Relaxed surfaces of Sr2IrSi (Pnma)

Miller indices refer to the conventional cell with roughly a = 11.1 Å, b = 4.1 Å, c = 9.5 Å. A slab's termination, or an adsorbate's site, needn't be the most stable one. Unless it was free, the lattice is the bulk crystal's, which may come from another functional.

A (100) slab with H added as an adsorbate (1 H, 8 Ir, 8 Si and 16 Sr atoms), relaxed in r2SCAN with the first 16 atoms held:
33
Lattice="8.5497 0 0 0 9.7314 0 0 0 24.0719" pbc="T T F"
Sr 1.069 3.745 6.5
Sr 5.344 3.745 6.5
Sr 1.069 8.415 6.555
Sr 5.344 8.415 6.555
Si 3.206 1.175 7.539
Si 7.481 1.175 7.539
Ir 3.206 6.076 7.74
Ir 7.481 6.076 7.74
Ir 1.069 1.221 8.458
Ir 5.344 1.221 8.458
Si 1.069 6.073 8.657
Si 5.344 6.073 8.657
Sr 3.206 3.614 9.577
Sr 7.481 3.614 9.577
Sr 3.206 8.537 9.729
Sr 7.481 8.537 9.729
Sr 1.069 1.165 11.766
Sr 5.344 1.154 11.781
Sr 5.344 6.116 11.945
Sr 1.069 6.181 11.979
Si 3.156 3.696 12.916
Si 7.532 3.696 12.916
Ir 3.201 8.547 13.096
Ir 7.487 8.547 13.096
Ir 5.344 3.607 13.63
Ir 1.069 3.781 13.922
Si 5.344 8.514 13.971
Si 1.069 8.627 13.99
Sr 3.226 1.356 14.961
Sr 7.461 1.356 14.961
Sr 3.23 6.033 15.033
Sr 7.458 6.033 15.033
H 1.069 4.4 15.463

A (100) slab with CO added as an adsorbate (1 C, 8 Ir, 1 O, 8 Si and 16 Sr atoms), relaxed in r2SCAN with the first 16 atoms held:
34
Lattice="8.5497 0 0 0 9.7314 0 0 0 24.0719" pbc="T T F"
Sr 1.069 3.745 6.5
Sr 5.344 3.745 6.5
Sr 1.069 8.415 6.555
Sr 5.344 8.415 6.555
Si 3.206 1.175 7.539
Si 7.481 1.175 7.539
Ir 3.206 6.076 7.74
Ir 7.481 6.076 7.74
Ir 1.069 1.221 8.458
Ir 5.344 1.221 8.458
Si 1.069 6.073 8.657
Si 5.344 6.073 8.657
Sr 3.206 3.614 9.577
Sr 7.481 3.614 9.577
Sr 3.206 8.537 9.729
Sr 7.481 8.537 9.729
Sr 1.069 1.163 11.744
Sr 5.344 1.129 11.754
Sr 5.344 6.144 11.949
Sr 1.069 6.189 11.974
Si 3.122 3.676 12.929
Si 7.565 3.676 12.929
Ir 3.206 8.529 13.084
Ir 7.482 8.529 13.084
Ir 5.344 3.627 13.472
Si 1.069 8.642 13.939
Ir 1.069 3.67 14.036
Si 5.344 8.519 13.992
Sr 3.249 1.33 14.926
Sr 7.438 1.33 14.926
Sr 3.235 6.07 15.097
Sr 7.452 6.07 15.097
C 1.069 4.45 15.663
O 1.069 5.313 16.558

A (100) slab (8 Ir, 8 Si and 16 Sr atoms), relaxed in r2SCAN with the first 16 atoms held:
32
Lattice="8.5497 0 0 0 9.7314 0 0 0 24.0719" pbc="T T F"
Sr 1.069 3.745 6.5
Sr 5.344 3.745 6.5
Sr 1.069 8.415 6.555
Sr 5.344 8.415 6.555
Si 3.206 1.175 7.539
Si 7.481 1.175 7.539
Ir 3.206 6.076 7.74
Ir 7.481 6.076 7.74
Ir 1.069 1.221 8.458
Ir 5.344 1.221 8.458
Si 1.069 6.073 8.657
Si 5.344 6.073 8.657
Sr 3.206 3.614 9.577
Sr 7.481 3.614 9.577
Sr 3.206 8.537 9.729
Sr 7.481 8.537 9.729
Sr 1.069 1.194 11.805
Sr 5.344 1.181 11.81
Sr 1.069 6.133 11.975
Sr 5.344 6.125 11.97
Si 3.206 3.667 12.915
Si 7.481 3.667 12.915
Ir 3.207 8.53 13.1
Ir 7.48 8.53 13.1
Ir 1.069 3.669 13.781
Ir 5.344 3.652 13.78
Si 5.344 8.539 13.987
Si 1.069 8.572 13.976
Sr 3.206 1.328 14.99
Sr 7.481 1.328 14.99
Sr 3.211 5.99 15.045
Sr 7.476 5.99 15.045
